Relaxed structures from a DFT study of 1,2,4-triazole adsorbed on W(110), with half a layer of O in threefold hollows (2×1)

They can include metastable forms and reference structures, such as a clean host or a free molecule. Learned potentials proposed many of the starting structures, and made any amorphous part.

A slab (C2H3N3O8W64), relaxed in r2SCAN+rVV10 with the first 32 atoms held:
80
Lattice="10.9511 0 0 -3.6504 10.3248 0 0 0 29" pbc="T T F"
W 0.913 1.291 5
W 3.65 1.291 5
W 6.388 1.291 5
W 9.126 1.291 5
W 0 3.872 5
W 2.738 3.872 5
W 5.476 3.872 5
W 8.213 3.872 5
W -0.913 6.453 5
W 1.825 6.453 5
W 4.563 6.453 5
W 7.301 6.453 5
W -1.825 9.034 5
W 0.913 9.034 5
W 3.65 9.034 5
W 6.388 9.034 5
W 0 0 7.235
W 2.738 0 7.235
W 5.476 0 7.235
W 8.213 0 7.235
W -0.913 2.581 7.235
W 1.825 2.581 7.235
W 4.563 2.581 7.235
W 7.301 2.581 7.235
W -1.825 5.162 7.235
W 0.913 5.162 7.235
W 3.65 5.162 7.235
W 6.388 5.162 7.235
W -2.738 7.744 7.235
W 0 7.744 7.235
W 2.738 7.744 7.235
W 5.476 7.744 7.235
W 0.904 1.3 9.497
W 3.634 1.3 9.458
W 6.38 1.303 9.498
W 9.111 1.314 9.451
W -0.01 3.881 9.495
W 2.719 3.879 9.457
W 5.462 3.882 9.502
W 8.192 3.887 9.462
W -0.924 6.46 9.494
W 1.813 6.47 9.473
W 4.542 6.474 9.506
W 7.28 6.462 9.458
W -1.832 9.043 9.493
W 0.913 9.038 9.474
W 3.647 9.049 9.499
W 6.372 9.048 9.454
W 3.54 5.234 11.643
W 5.384 0.083 11.655
W 10.862 0.085 11.651
W 1.843 2.549 11.714
W 7.311 2.561 11.717
W 4.464 2.659 11.669
W 9.937 2.666 11.658
W 0.916 5.124 11.704
W 6.393 5.138 11.723
W 9.013 5.242 11.665
W -0.024 7.705 11.687
W 5.486 7.723 11.697
W 8.098 7.829 11.658
W -0.893 10.297 11.711
W 4.582 10.303 11.693
W 2.597 7.784 11.822
O 1.335 0.901 12.855
O 6.819 0.906 12.851
O 0.419 3.476 12.852
O 5.886 3.483 12.866
O -0.484 6.058 12.857
O 4.987 6.063 12.897
O -1.398 8.641 12.86
O 4.209 8.723 12.887
N 2.224 7.521 14.025
H 4.041 6.621 14.367
H 0.352 8.327 14.588
N 3.186 6.975 14.808
C 1.273 7.858 14.898
C 2.777 7.004 16.076
N 1.577 7.556 16.17
H 3.37 6.619 16.89

A slab (C2H3N3O8W64), relaxed in r2SCAN+rVV10 with the first 32 atoms held:
80
Lattice="10.9511 0 0 -3.6504 10.3248 0 0 0 29" pbc="T T F"
W 0.913 1.291 5
W 3.65 1.291 5
W 6.388 1.291 5
W 9.126 1.291 5
W 0 3.872 5
W 2.738 3.872 5
W 5.476 3.872 5
W 8.213 3.872 5
W -0.913 6.453 5
W 1.825 6.453 5
W 4.563 6.453 5
W 7.301 6.453 5
W -1.825 9.034 5
W 0.913 9.034 5
W 3.65 9.034 5
W 6.388 9.034 5
W 0 0 7.235
W 2.738 0 7.235
W 5.476 0 7.235
W 8.213 0 7.235
W -0.913 2.581 7.235
W 1.825 2.581 7.235
W 4.563 2.581 7.235
W 7.301 2.581 7.235
W -1.825 5.162 7.235
W 0.913 5.162 7.235
W 3.65 5.162 7.235
W 6.388 5.162 7.235
W -2.738 7.744 7.235
W 0 7.744 7.235
W 2.738 7.744 7.235
W 5.476 7.744 7.235
W 0.904 1.3 9.498
W 3.63 1.303 9.452
W 6.382 1.305 9.492
W 9.112 1.312 9.452
W -0.011 3.881 9.494
W 2.719 3.882 9.46
W 5.462 3.882 9.501
W 8.192 3.884 9.462
W -0.92 6.46 9.497
W 1.815 6.469 9.475
W 4.54 6.475 9.511
W 7.282 6.462 9.458
W -1.831 9.043 9.492
W 0.912 9.036 9.472
W 3.646 9.046 9.503
W 6.372 9.047 9.454
W 5.378 0.103 11.617
W 10.865 0.084 11.655
W 1.842 2.553 11.714
W 7.308 2.556 11.72
W 4.464 2.663 11.668
W 9.935 2.666 11.661
W 0.913 5.127 11.7
W 6.392 5.134 11.719
W 3.541 5.245 11.665
W 9.014 5.233 11.664
W -0.015 7.71 11.697
W 5.49 7.722 11.704
W 8.099 7.83 11.653
W -0.893 10.298 11.709
W 4.584 10.308 11.691
W 2.617 7.783 11.827
O 1.338 0.903 12.857
O 6.822 0.873 12.881
O 0.423 3.48 12.857
O 5.886 3.483 12.869
O -0.501 6.053 12.855
O 4.986 6.069 12.866
O -1.394 8.642 12.853
O 4.205 8.717 12.891
N 2.026 7.852 13.997
H 2.719 9.774 14.3
H 1.228 6.001 14.636
N 2.261 8.971 14.73
C 1.532 6.999 14.902
C 1.908 8.744 15.995
N 1.445 7.511 16.138
H 2.001 9.489 16.769

A slab (C2H3N3O8W64), relaxed in r2SCAN+rVV10 with the first 32 atoms held:
80
Lattice="10.9511 0 0 -3.6504 10.3248 0 0 0 29" pbc="T T F"
W 0.913 1.291 5
W 3.65 1.291 5
W 6.388 1.291 5
W 9.126 1.291 5
W 0 3.872 5
W 2.738 3.872 5
W 5.476 3.872 5
W 8.213 3.872 5
W -0.913 6.453 5
W 1.825 6.453 5
W 4.563 6.453 5
W 7.301 6.453 5
W -1.825 9.034 5
W 0.913 9.034 5
W 3.65 9.034 5
W 6.388 9.034 5
W 0 0 7.235
W 2.738 0 7.235
W 5.476 0 7.235
W 8.213 0 7.235
W -0.913 2.581 7.235
W 1.825 2.581 7.235
W 4.563 2.581 7.235
W 7.301 2.581 7.235
W -1.825 5.162 7.235
W 0.913 5.162 7.235
W 3.65 5.162 7.235
W 6.388 5.162 7.235
W -2.738 7.744 7.235
W 0 7.744 7.235
W 2.738 7.744 7.235
W 5.476 7.744 7.235
W 0.901 1.299 9.492
W 3.633 1.298 9.457
W 6.375 1.301 9.5
W 9.105 1.305 9.462
W -0.01 3.88 9.496
W 2.727 3.889 9.473
W 5.453 3.894 9.509
W 8.193 3.882 9.459
W -0.919 6.462 9.493
W 1.825 6.455 9.473
W 4.56 6.466 9.503
W 7.284 6.466 9.456
W -1.835 9.043 9.498
W 0.894 9.045 9.454
W 3.643 9.048 9.494
W 6.374 9.057 9.453
W 2.643 7.837 11.634
W 5.375 0.079 11.668
W 10.849 0.088 11.659
W 1.821 2.542 11.687
W 7.303 2.556 11.719
W 4.452 2.657 11.656
W 9.927 2.658 11.666
W 0.896 5.128 11.695
W 6.396 5.14 11.707
W 9.009 5.248 11.655
W 0.019 7.715 11.712
W 5.495 7.724 11.694
W 8.125 7.829 11.656
W -0.896 10.294 11.713
W 4.572 10.304 11.716
W 3.522 5.191 11.829
O 1.34 0.899 12.862
O 6.798 0.903 12.866
O 0.425 3.473 12.862
O 5.89 3.483 12.869
O -0.484 6.057 12.856
O 5.104 6.139 12.891
O -1.401 8.645 12.859
O 4.082 8.643 12.857
N 2.998 5.102 14.027
H 2.397 3.084 14.495
H 3.448 7.14 14.589
C 2.603 4.096 14.803
C 3.117 6.161 14.895
N 2.488 4.548 16.048
N 2.806 5.861 16.132
H 2.204 4.042 16.87

A slab (C2H3N3O8W64), relaxed in r2SCAN+rVV10 with the first 32 atoms held:
80
Lattice="10.9511 0 0 -3.6504 10.3248 0 0 0 29" pbc="T T F"
W 0.913 1.291 5
W 3.65 1.291 5
W 6.388 1.291 5
W 9.126 1.291 5
W 0 3.872 5
W 2.738 3.872 5
W 5.476 3.872 5
W 8.213 3.872 5
W -0.913 6.453 5
W 1.825 6.453 5
W 4.563 6.453 5
W 7.301 6.453 5
W -1.825 9.034 5
W 0.913 9.034 5
W 3.65 9.034 5
W 6.388 9.034 5
W 0 0 7.235
W 2.738 0 7.235
W 5.476 0 7.235
W 8.213 0 7.235
W -0.913 2.581 7.235
W 1.825 2.581 7.235
W 4.563 2.581 7.235
W 7.301 2.581 7.235
W -1.825 5.162 7.235
W 0.913 5.162 7.235
W 3.65 5.162 7.235
W 6.388 5.162 7.235
W -2.738 7.744 7.235
W 0 7.744 7.235
W 2.738 7.744 7.235
W 5.476 7.744 7.235
W 0.903 1.296 9.493
W 3.642 1.307 9.476
W 6.363 1.313 9.511
W 9.105 1.3 9.456
W -0.008 3.882 9.489
W 2.74 3.874 9.473
W 5.47 3.882 9.508
W 8.197 3.885 9.453
W -0.921 6.463 9.497
W 1.807 6.464 9.455
W 4.554 6.466 9.496
W 7.286 6.475 9.451
W -1.836 9.043 9.493
W 0.895 9.044 9.459
W 3.637 9.044 9.5
W 6.367 9.048 9.461
W 3.558 5.258 11.639
W 5.361 0.086 11.664
W 10.835 0.076 11.661
W 1.799 2.55 11.67
W 7.312 2.558 11.699
W 9.923 2.666 11.652
W 0.931 5.133 11.71
W 6.411 5.148 11.689
W 9.039 5.248 11.653
W 0.019 7.714 11.714
W 5.488 7.725 11.716
W 2.639 7.825 11.669
W 8.113 7.83 11.657
W -0.91 10.289 11.697
W 4.567 10.3 11.717
W 4.428 2.624 11.865
O 1.339 0.88 12.881
O 6.81 0.909 12.865
O 0.438 3.473 12.855
O 6.032 3.555 12.884
O -0.487 6.065 12.855
O 5 6.063 12.853
O -1.403 8.64 12.854
O 4.059 8.649 12.863
N 3.882 2.729 14.073
H 2.291 1.402 14.237
N 2.925 2.033 14.742
H 5.17 4.235 14.807
C 4.378 3.54 15.02
C 2.889 2.45 16.006
N 3.795 3.393 16.217
H 2.202 2.045 16.732

A slab (C2H3N3O8W64), relaxed in r2SCAN+rVV10 with the first 32 atoms held:
80
Lattice="10.9511 0 0 -3.6504 10.3248 0 0 0 29" pbc="T T F"
W 0.913 1.291 5
W 3.65 1.291 5
W 6.388 1.291 5
W 9.126 1.291 5
W 0 3.872 5
W 2.738 3.872 5
W 5.476 3.872 5
W 8.213 3.872 5
W -0.913 6.453 5
W 1.825 6.453 5
W 4.563 6.453 5
W 7.301 6.453 5
W -1.825 9.034 5
W 0.913 9.034 5
W 3.65 9.034 5
W 6.388 9.034 5
W 0 0 7.235
W 2.738 0 7.235
W 5.476 0 7.235
W 8.213 0 7.235
W -0.913 2.581 7.235
W 1.825 2.581 7.235
W 4.563 2.581 7.235
W 7.301 2.581 7.235
W -1.825 5.162 7.235
W 0.913 5.162 7.235
W 3.65 5.162 7.235
W 6.388 5.162 7.235
W -2.738 7.744 7.235
W 0 7.744 7.235
W 2.738 7.744 7.235
W 5.476 7.744 7.235
W 9.109 1.309 9.447
W 8.19 3.882 9.45
W 0.904 1.295 9.494
W 3.637 1.299 9.458
W 6.38 1.302 9.495
W -0.022 3.867 9.475
W 2.71 3.882 9.471
W 5.454 3.891 9.503
W -0.913 6.454 9.497
W 1.817 6.456 9.494
W 4.546 6.474 9.516
W 7.283 6.465 9.453
W -1.827 9.041 9.494
W 0.914 9.035 9.468
W 3.66 9.058 9.483
W 6.375 9.053 9.452
W 9.941 2.68 11.634
W 8.108 7.831 11.644
W 5.393 0.065 11.664
W 10.863 0.085 11.658
W 1.825 2.539 11.705
W 7.309 2.561 11.71
W 4.46 2.668 11.665
W 6.393 5.146 11.708
W 3.551 5.192 11.728
W 9.025 5.24 11.654
W -0.005 7.726 11.707
W 5.493 7.734 11.706
W -0.886 10.298 11.712
W 4.581 10.306 11.69
W 0.908 5.129 11.767
W 2.63 7.843 11.767
O 6.811 0.912 12.85
O -1.407 8.652 12.848
O 1.338 0.889 12.854
O 0.413 3.408 12.883
O 5.897 3.49 12.859
O -0.549 6.084 12.861
O 5.032 6.102 12.865
O 4.196 8.728 12.907
N 2.154 5.616 13.432
C 2.099 7.029 13.811
H 1.1 7.284 14.198
C 2.825 4.984 14.488
H 2.889 3.913 14.592
N 3.043 7.054 14.905
H 3.673 7.817 15.098
N 3.415 5.824 15.288

A slab (C2H3N3O8W64), relaxed in r2SCAN+rVV10 with the first 32 atoms held:
80
Lattice="10.9511 0 0 -3.6504 10.3248 0 0 0 29" pbc="T T F"
W 0.913 1.291 5
W 3.65 1.291 5
W 6.388 1.291 5
W 9.126 1.291 5
W 0 3.872 5
W 2.738 3.872 5
W 5.476 3.872 5
W 8.213 3.872 5
W -0.913 6.453 5
W 1.825 6.453 5
W 4.563 6.453 5
W 7.301 6.453 5
W -1.825 9.034 5
W 0.913 9.034 5
W 3.65 9.034 5
W 6.388 9.034 5
W 0 0 7.235
W 2.738 0 7.235
W 5.476 0 7.235
W 8.213 0 7.235
W -0.913 2.581 7.235
W 1.825 2.581 7.235
W 4.563 2.581 7.235
W 7.301 2.581 7.235
W -1.825 5.162 7.235
W 0.913 5.162 7.235
W 3.65 5.162 7.235
W 6.388 5.162 7.235
W -2.738 7.744 7.235
W 0 7.744 7.235
W 2.738 7.744 7.235
W 5.476 7.744 7.235
W 9.109 1.31 9.447
W 8.195 3.886 9.445
W 0.904 1.295 9.493
W 3.637 1.304 9.457
W 6.382 1.31 9.493
W -0.017 3.869 9.481
W 2.715 3.884 9.48
W 5.454 3.892 9.511
W -0.911 6.454 9.493
W 1.818 6.462 9.493
W 4.537 6.477 9.528
W 7.283 6.461 9.452
W -1.836 9.044 9.486
W 0.909 9.043 9.469
W 6.372 9.048 9.453
W 3.657 9.061 9.485
W 9.942 2.676 11.635
W 8.096 7.827 11.644
W 5.367 0.095 11.673
W 10.855 0.076 11.657
W 1.831 2.533 11.706
W 7.313 2.551 11.704
W 4.47 2.657 11.682
W 6.415 5.131 11.706
W 3.57 5.205 11.735
W 9.039 5.241 11.651
W -0.046 7.7 11.691
W 5.488 7.714 11.712
W -0.907 10.295 11.703
W 4.576 10.297 11.687
W 0.919 5.127 11.76
W 2.609 7.844 11.783
O 1.324 0.886 12.852
O 6.848 0.929 12.857
O 0.409 3.399 12.878
O 5.896 3.475 12.862
O 5.091 6.045 12.896
O -0.528 6.068 12.875
O -1.406 8.647 12.85
O 4.243 8.726 12.921
H 1.672 8.937 12.919
N 2.129 5.425 13.554
C 2.615 6.703 13.584
C 2.348 4.895 14.811
N 3.087 6.86 14.826
H 2.051 3.9 15.099
H 3.61 7.651 15.168
N 2.934 5.747 15.601

A slab (C2H3N3O8W64), relaxed in r2SCAN+rVV10 with the first 32 atoms held:
80
Lattice="10.9511 0 0 -3.6504 10.3248 0 0 0 29" pbc="T T F"
W 0.913 1.291 5
W 3.65 1.291 5
W 6.388 1.291 5
W 9.126 1.291 5
W 0 3.872 5
W 2.738 3.872 5
W 5.476 3.872 5
W 8.213 3.872 5
W -0.913 6.453 5
W 1.825 6.453 5
W 4.563 6.453 5
W 7.301 6.453 5
W -1.825 9.034 5
W 0.913 9.034 5
W 3.65 9.034 5
W 6.388 9.034 5
W 0 0 7.235
W 2.738 0 7.235
W 5.476 0 7.235
W 8.213 0 7.235
W -0.913 2.581 7.235
W 1.825 2.581 7.235
W 4.563 2.581 7.235
W 7.301 2.581 7.235
W -1.825 5.162 7.235
W 0.913 5.162 7.235
W 3.65 5.162 7.235
W 6.388 5.162 7.235
W -2.738 7.744 7.235
W 0 7.744 7.235
W 2.738 7.744 7.235
W 5.476 7.744 7.235
W 8.197 3.892 9.447
W 7.283 6.467 9.445
W 0.902 1.3 9.486
W 3.647 1.3 9.469
W 6.394 1.318 9.485
W 9.11 1.305 9.453
W -0.008 3.876 9.493
W 2.724 3.885 9.457
W 5.47 3.892 9.492
W -0.929 6.45 9.48
W 1.803 6.465 9.48
W 4.541 6.473 9.511
W -1.824 9.035 9.494
W 0.905 9.043 9.493
W 6.371 9.042 9.452
W 3.625 9.058 9.528
W 10.834 0.083 11.644
W 9.03 5.257 11.634
W 1.831 2.551 11.703
W 7.314 2.553 11.687
W 4.455 2.676 11.673
W 9.942 2.658 11.657
W 0.918 5.114 11.706
W 6.401 5.132 11.704
W 3.557 5.238 11.682
W 5.503 7.713 11.706
W 2.658 7.786 11.735
W 8.127 7.822 11.651
W -0.958 10.281 11.691
W 4.575 10.296 11.712
W 5.348 0.1 11.783
W 0.007 7.708 11.76
O 1.332 0.904 12.85
O 6.982 0.982 12.921
H 4.41 1.193 12.918
O 0.412 3.467 12.852
O 5.936 3.51 12.856
O -0.503 5.98 12.878
O 4.983 6.056 12.861
O -1.44 8.649 12.875
O 4.179 8.627 12.896
N 1.217 8.006 13.553
C 1.704 9.283 13.584
C 1.437 7.475 14.809
N 2.179 9.438 14.826
H 1.139 6.48 15.096
H 2.702 10.229 15.167
N 2.024 8.326 15.6

A slab (C2H3N3O8W64), relaxed in rev-vdW-DF2 with the first 32 atoms held:
80
Lattice="10.9873 0 0 -3.6624 10.3589 0 0 0 29.0957" pbc="T T F"
W 0.916 1.295 5.017
W 3.662 1.295 5.017
W 6.409 1.295 5.017
W 9.156 1.295 5.017
W 0 3.885 5.017
W 2.747 3.885 5.017
W 5.494 3.885 5.017
W 8.24 3.885 5.017
W -0.916 6.474 5.017
W 1.831 6.474 5.017
W 4.578 6.474 5.017
W 7.325 6.474 5.017
W -1.831 9.064 5.017
W 0.916 9.064 5.017
W 3.662 9.064 5.017
W 6.409 9.064 5.017
W 0 0 7.259
W 2.747 0 7.259
W 5.494 0 7.259
W 8.24 0 7.259
W -0.916 2.59 7.259
W 1.831 2.59 7.259
W 4.578 2.59 7.259
W 7.325 2.59 7.259
W -1.831 5.179 7.259
W 0.916 5.179 7.259
W 3.662 5.179 7.259
W 6.409 5.179 7.259
W -2.747 7.77 7.259
W 0 7.77 7.259
W 2.747 7.77 7.259
W 5.494 7.77 7.259
W 0.906 1.304 9.526
W 3.646 1.306 9.487
W 6.399 1.308 9.527
W 9.14 1.32 9.479
W -0.011 3.894 9.524
W 2.726 3.893 9.485
W 5.479 3.895 9.532
W 8.217 3.901 9.491
W -0.928 6.481 9.521
W 1.818 6.494 9.502
W 4.557 6.496 9.534
W 7.302 6.485 9.487
W -1.839 9.073 9.522
W 0.916 9.069 9.502
W 3.657 9.077 9.529
W 6.392 9.081 9.482
W 5.398 0.086 11.693
W 10.892 0.093 11.687
W 1.843 2.562 11.746
W 7.329 2.574 11.749
W 4.474 2.675 11.707
W 9.964 2.682 11.695
W 0.913 5.146 11.738
W 3.546 5.256 11.679
W 9.037 5.266 11.701
W -0.031 7.733 11.717
W 5.496 7.752 11.728
W 8.119 7.862 11.696
W -0.902 10.335 11.742
W 4.591 10.343 11.724
W 6.407 5.16 11.755
W 2.597 7.813 11.863
O 1.343 0.908 12.899
O 6.842 0.914 12.895
O 0.422 3.491 12.898
O 5.908 3.499 12.911
O -0.488 6.082 12.902
O 5.006 6.087 12.942
O -1.403 8.673 12.903
O 4.222 8.759 12.929
N 2.232 7.539 14.07
H 4.058 6.626 14.409
H 0.348 8.358 14.638
N 3.197 6.988 14.856
C 1.276 7.882 14.949
C 2.786 7.017 16.131
N 1.582 7.577 16.224
H 3.382 6.626 16.951

A slab (C2H3N3O8W64), relaxed in vdW-DF2 with the first 32 atoms held:
80
Lattice="11.2424 0 0 -3.7475 10.5994 0 0 0 29.7714" pbc="T T F"
W 0.937 1.325 5.133
W 3.747 1.325 5.133
W 6.558 1.325 5.133
W 9.369 1.325 5.133
W 0 3.975 5.133
W 2.811 3.975 5.133
W 5.622 3.975 5.133
W 8.431 3.975 5.133
W -0.937 6.625 5.133
W 1.873 6.625 5.133
W 4.684 6.625 5.133
W 7.495 6.625 5.133
W -1.874 9.274 5.133
W 0.937 9.274 5.133
W 3.747 9.274 5.133
W 6.558 9.274 5.133
W 0 0 7.428
W 2.811 0 7.428
W 5.622 0 7.428
W 8.431 0 7.428
W -0.937 2.65 7.428
W 1.873 2.65 7.428
W 4.684 2.65 7.428
W 7.495 2.65 7.428
W -1.874 5.299 7.428
W 0.937 5.299 7.428
W 3.747 5.299 7.428
W 6.558 5.299 7.428
W -2.811 7.95 7.428
W 0 7.95 7.428
W 2.811 7.95 7.428
W 5.622 7.95 7.428
W 3.731 1.336 9.709
W 9.352 1.351 9.7
W -0.009 3.985 9.748
W 2.79 3.983 9.707
W 8.408 3.992 9.712
W -0.947 6.632 9.745
W 1.861 6.645 9.725
W 7.472 6.636 9.708
W -1.881 9.284 9.746
W 0.939 9.28 9.723
W 6.541 9.292 9.703
W 0.929 1.335 9.751
W 6.551 1.338 9.752
W 5.608 3.985 9.757
W 4.665 6.647 9.76
W 3.743 9.287 9.758
W 5.514 0.087 11.967
W 11.138 0.096 11.96
W 1.905 2.611 12.025
W 7.517 2.626 12.027
W 4.569 2.735 11.981
W 10.185 2.743 11.968
W 0.95 5.254 12.015
W 6.572 5.272 12.034
W 3.617 5.375 11.953
W 9.236 5.387 11.975
W -0.015 7.902 11.991
W 5.644 7.924 12.004
W 8.298 8.044 11.969
W -0.903 10.566 12.02
W 4.718 10.576 12.002
W 2.639 7.988 12.143
O 1.378 0.916 13.179
O 7.004 0.924 13.174
O 0.434 3.559 13.177
O 6.047 3.569 13.192
O -0.498 6.209 13.181
O 5.121 6.221 13.222
O -1.426 8.861 13.183
O 4.329 8.956 13.205
N 2.316 7.698 14.452
H 4.179 6.838 14.803
H 0.42 8.451 15.051
N 3.321 7.182 15.243
C 1.362 8.018 15.345
C 2.922 7.215 16.529
N 1.697 7.737 16.629
H 3.533 6.859 17.341

A slab (C2H3N3O8W64), relaxed in rev-vdW-DF2 with the first 32 atoms held:
80
Lattice="10.9873 0 0 -3.6624 10.3589 0 0 0 29.0957" pbc="T T F"
W 0.916 1.295 5.017
W 3.662 1.295 5.017
W 6.409 1.295 5.017
W 9.156 1.295 5.017
W 0 3.885 5.017
W 2.747 3.885 5.017
W 5.494 3.885 5.017
W 8.24 3.885 5.017
W -0.916 6.474 5.017
W 1.831 6.474 5.017
W 4.578 6.474 5.017
W 7.325 6.474 5.017
W -1.831 9.064 5.017
W 0.916 9.064 5.017
W 3.662 9.064 5.017
W 6.409 9.064 5.017
W 0 0 7.259
W 2.747 0 7.259
W 5.494 0 7.259
W 8.24 0 7.259
W -0.916 2.59 7.259
W 1.831 2.59 7.259
W 4.578 2.59 7.259
W 7.325 2.59 7.259
W -1.831 5.179 7.259
W 0.916 5.179 7.259
W 3.662 5.179 7.259
W 6.409 5.179 7.259
W -2.747 7.77 7.259
W 0 7.77 7.259
W 2.747 7.77 7.259
W 5.494 7.77 7.259
W 0.906 1.299 9.522
W 3.648 1.311 9.487
W 6.402 1.315 9.521
W 9.138 1.317 9.474
W -0.017 3.882 9.51
W 2.721 3.897 9.508
W 5.469 3.905 9.541
W 8.221 3.901 9.473
W -0.914 6.474 9.522
W 1.823 6.484 9.522
W 7.306 6.484 9.48
W -1.841 9.073 9.516
W 0.913 9.075 9.498
W 3.667 9.091 9.512
W 6.393 9.08 9.482
W 4.55 6.499 9.557
W 5.379 0.101 11.71
W 10.885 0.084 11.692
W 1.83 2.545 11.739
W 7.331 2.563 11.735
W 4.479 2.672 11.721
W 9.97 2.69 11.672
W 6.432 5.153 11.738
W 9.064 5.266 11.687
W -0.051 7.728 11.724
W 5.499 7.744 11.743
W 8.117 7.859 11.683
W -0.915 10.332 11.737
W 4.583 10.334 11.717
W 0.917 5.15 11.797
W 3.582 5.225 11.768
W 2.616 7.873 11.824
O 1.331 0.893 12.896
O 6.874 0.936 12.9
O 0.406 3.416 12.922
O 5.921 3.49 12.906
O -0.531 6.091 12.922
O 5.11 6.071 12.939
O -1.411 8.679 12.896
O 4.258 8.76 12.965
H 1.684 8.972 12.966
N 2.138 5.445 13.589
C 2.622 6.73 13.628
C 2.342 4.909 14.853
N 3.084 6.885 14.881
H 2.041 3.906 15.138
H 3.601 7.685 15.236
N 2.92 5.766 15.655

A slab (C2H3N3O8W64), relaxed in vdW-DF2 with the first 32 atoms held:
80
Lattice="11.2424 0 0 -3.7475 10.5994 0 0 0 29.7714" pbc="T T F"
W 0.937 1.325 5.133
W 3.747 1.325 5.133
W 6.558 1.325 5.133
W 9.369 1.325 5.133
W 0 3.975 5.133
W 2.811 3.975 5.133
W 5.622 3.975 5.133
W 8.431 3.975 5.133
W -0.937 6.625 5.133
W 1.873 6.625 5.133
W 4.684 6.625 5.133
W 7.495 6.625 5.133
W -1.874 9.274 5.133
W 0.937 9.274 5.133
W 3.747 9.274 5.133
W 6.558 9.274 5.133
W 0 0 7.428
W 2.811 0 7.428
W 5.622 0 7.428
W 8.431 0 7.428
W -0.937 2.65 7.428
W 1.873 2.65 7.428
W 4.684 2.65 7.428
W 7.495 2.65 7.428
W -1.874 5.299 7.428
W 0.937 5.299 7.428
W 3.747 5.299 7.428
W 6.558 5.299 7.428
W -2.811 7.95 7.428
W 0 7.95 7.428
W 2.811 7.95 7.428
W 5.622 7.95 7.428
W 0.93 1.328 9.746
W 3.736 1.34 9.707
W 6.555 1.348 9.748
W 9.351 1.348 9.694
W -0.014 3.972 9.734
W 2.785 3.985 9.728
W 8.414 3.993 9.692
W -0.931 6.623 9.747
W 1.868 6.635 9.748
W 7.475 6.633 9.701
W -1.881 9.284 9.737
W 0.938 9.286 9.721
W 3.754 9.302 9.746
W 6.541 9.291 9.701
W 5.598 3.997 9.765
W 4.654 6.65 9.784
W 10.197 2.753 11.941
W 5.494 0.082 11.994
W 11.132 0.086 11.961
W 1.896 2.594 12.017
W 7.522 2.615 12.009
W 4.578 2.722 11.994
W 3.661 5.334 12.024
W 6.601 5.263 12.015
W 9.265 5.38 11.959
W -0.044 7.892 11.989
W 5.648 7.915 12.02
W 8.29 8.037 11.952
W -0.916 10.559 12.012
W 4.714 10.567 11.997
W 0.964 5.264 12.077
W 2.653 8.057 12.134
O 1.367 0.898 13.174
O 7.052 0.963 13.178
O 0.423 3.482 13.199
O 6.056 3.558 13.182
O -0.547 6.219 13.194
O 5.221 6.2 13.209
O -1.441 8.864 13.168
O 4.394 8.961 13.254
H 1.874 9.275 13.306
N 2.192 5.609 13.952
C 2.659 6.907 13.998
C 2.378 5.078 15.228
N 3.096 7.077 15.261
H 2.086 4.08 15.506
H 3.589 7.879 15.628
N 2.931 5.94 16.05
